Relaxed structures: P6/mmm YSi2(10-11) on P-6m2 MoC(10-11)

2 cells of YSi2(10-11) on 4 of MoC(10-11), with [11-2-3] along [1-10-1]; the film is strained by +1.7% and +0.2% in the plane and −0.5% along its normal. The learned potential PET-MAD placed the film on the substrate, for up to three pairs of terminations. DFT then relaxed up to 6 Å on each side of the interface, with the rest of the substrate held and the rest of the film rigid, and the same atoms of each slab alone.

The interface (28 C, 28 Mo, 20 Si and 10 Y atoms), relaxed in r2SCAN+rVV10:
86
Lattice="4.3632 3.781 0 -2.9088 7.5621 0 0 0 38.4" pbc="T T F"
C -0.002 2.817 6.843
C 2.907 2.817 6.843
C -1.456 6.598 6.843
C 1.453 6.598 6.843
Mo 1.456 1.29 7.087
Mo 0.001 5.071 7.087
Mo 2.91 5.071 7.087
Mo 1.456 8.852 7.087
C -0.001 0.755 8.654
C -1.456 4.536 8.654
C 1.453 4.536 8.654
C -0.001 8.317 8.654
Mo -0.002 2.921 8.931
Mo 2.907 2.921 8.931
Mo -1.456 6.702 8.931
Mo 1.453 6.702 8.931
C 1.452 2.423 10.513
C -0.002 6.204 10.513
C 2.906 6.204 10.513
C 1.452 9.985 10.513
Mo -0.001 0.831 10.821
Mo -1.455 4.612 10.821
Mo 1.454 4.611 10.821
Mo -0.001 8.393 10.821
C 0 4.138 12.378
C 2.909 4.138 12.378
C -1.454 7.919 12.378
C 1.454 7.919 12.378
Mo 1.454 2.527 12.691
Mo 0 6.308 12.691
Mo 2.909 6.308 12.691
Mo 1.454 10.089 12.691
C 0.003 2.03 14.267
C -1.455 5.814 14.258
C 1.454 5.808 14.26
C -0.002 9.593 14.265
Mo -0.001 4.204 14.56
Mo 2.91 4.202 14.566
Mo -1.454 7.987 14.564
Mo 1.452 7.988 14.555
C 1.458 3.707 16.126
C -0.006 7.51 16.124
C 2.907 7.493 16.105
C 1.447 11.281 16.143
Mo -1.469 5.886 16.447
Mo 1.452 5.888 16.438
Mo 0.005 2.091 16.466
Mo 0.005 9.663 16.466
C -0.006 5.394 17.933
C 1.427 1.621 18.038
C 2.89 5.381 18.032
C 1.472 9.136 18.062
Mo -1.41 3.764 18.232
Mo 1.483 3.767 18.27
Mo -2.862 7.521 18.322
Mo 0.005 7.574 18.262
Si -0.176 5.272 19.85
Si 2.115 5.798 19.881
Si 3.179 3.708 20.536
Si -1.35 7.241 20.468
Y 0.546 2.372 20.734
Y 1.488 8.518 20.766
Si -0.586 4.527 22.724
Si 3.001 2.712 22.755
Y 2.221 5.552 23.268
Y -1.388 7.402 23.378
Si 0.772 2.788 23.612
Si 1.509 8.497 23.643
Si 0.027 1.514 25.438
Si 0.754 7.185 25.438
Y 2.935 2.586 25.873
Y -0.701 4.476 25.873
Si 2.209 5.548 26.311
Si -1.427 7.439 26.311
Si 1.42 4.147 28.039
Si -2.216 6.038 28.039
Y -0.023 1.448 28.469
Y 0.704 7.119 28.469
Si 2.853 2.48 28.883
Si -0.783 4.371 28.883
Si 2.911 6.949 30.826
Si -0.725 8.839 30.826
Y 1.441 4.23 30.939
Y -2.195 6.12 30.939
Si -0.062 1.412 31.632
Si 0.665 7.084 31.632

The slab of P-6m2 MoC(10-11) alone (28 C and 28 Mo atoms), relaxed in r2SCAN+rVV10:
56
Lattice="4.3632 3.781 0 -2.9088 7.5621 0 0 0 25.6" pbc="T T F"
C -0.002 2.817 7.125
C 2.907 2.817 7.125
C -1.456 6.598 7.125
C 1.453 6.598 7.125
Mo 1.456 1.29 7.369
Mo 0.001 5.071 7.369
Mo 2.91 5.071 7.369
Mo 1.456 8.852 7.369
C -0.001 0.755 8.937
C -1.456 4.536 8.937
C 1.453 4.536 8.937
C -0.001 8.317 8.937
Mo -0.002 2.921 9.213
Mo 2.907 2.921 9.213
Mo -1.456 6.702 9.213
Mo 1.453 6.702 9.213
C 1.452 2.423 10.795
C -0.002 6.204 10.795
C 2.906 6.204 10.795
C 1.452 9.985 10.795
Mo -0.001 0.831 11.104
Mo -1.455 4.612 11.104
Mo 1.454 4.611 11.104
Mo -0.001 8.393 11.104
C 0 4.138 12.66
C 2.909 4.138 12.66
C -1.454 7.919 12.66
C 1.454 7.919 12.66
Mo 1.454 2.527 12.973
Mo 0 6.308 12.973
Mo 2.909 6.308 12.973
Mo 1.454 10.089 12.973
C 0.001 2.027 14.537
C -1.453 5.808 14.537
C 1.455 5.808 14.537
C 0.001 9.589 14.537
Mo 0.001 4.202 14.846
Mo 2.91 4.202 14.846
Mo -1.453 7.983 14.846
Mo 1.456 7.983 14.846
C 1.457 3.705 16.435
C 0.003 7.486 16.435
C 2.912 7.486 16.435
C 1.457 11.267 16.435
Mo 0.003 2.087 16.717
Mo -1.452 5.867 16.717
Mo 1.457 5.868 16.717
Mo 0.003 9.649 16.717
C 1.455 1.576 18.29
C 0 5.357 18.291
C 2.909 5.357 18.291
C 1.455 9.138 18.29
Mo 1.454 3.777 18.508
Mo 0 7.558 18.509
Mo 2.908 7.558 18.509
Mo 1.454 11.339 18.508

The strained slab of P6/mmm YSi2(10-11) alone (20 Si and 10 Y atoms), relaxed in r2SCAN+rVV10:
30
Lattice="4.3632 3.781 0 -2.9088 7.5621 0 0 0 25.6" pbc="T T F"
Si 2.389 5.472 7.061
Si -1.247 7.363 7.061
Y 0.873 2.648 7.715
Y 1.6 8.319 7.715
Si 3.736 3.664 7.761
Si 0.1 5.554 7.761
Si -0.558 4.441 9.793
Si 0.17 10.113 9.793
Y 2.319 5.473 10.204
Y -1.317 7.364 10.204
Si 0.867 2.74 10.563
Si 1.594 8.412 10.563
Si 0.071 1.477 12.361
Si 0.798 7.148 12.361
Y -0.657 4.439 12.797
Y 0.07 10.111 12.797
Si 2.254 5.512 13.234
Si -1.382 7.402 13.234
Si 1.464 4.11 14.962
Si -2.172 6.001 14.962
Y 0.021 1.411 15.392
Y 0.748 7.083 15.392
Si -0.739 4.334 15.806
Si -0.012 10.006 15.806
Si 2.955 6.912 17.75
Si -0.681 8.802 17.75
Y 1.485 4.193 17.863
Y -2.151 6.084 17.863
Si -0.018 1.376 18.556
Si 0.709 7.047 18.556
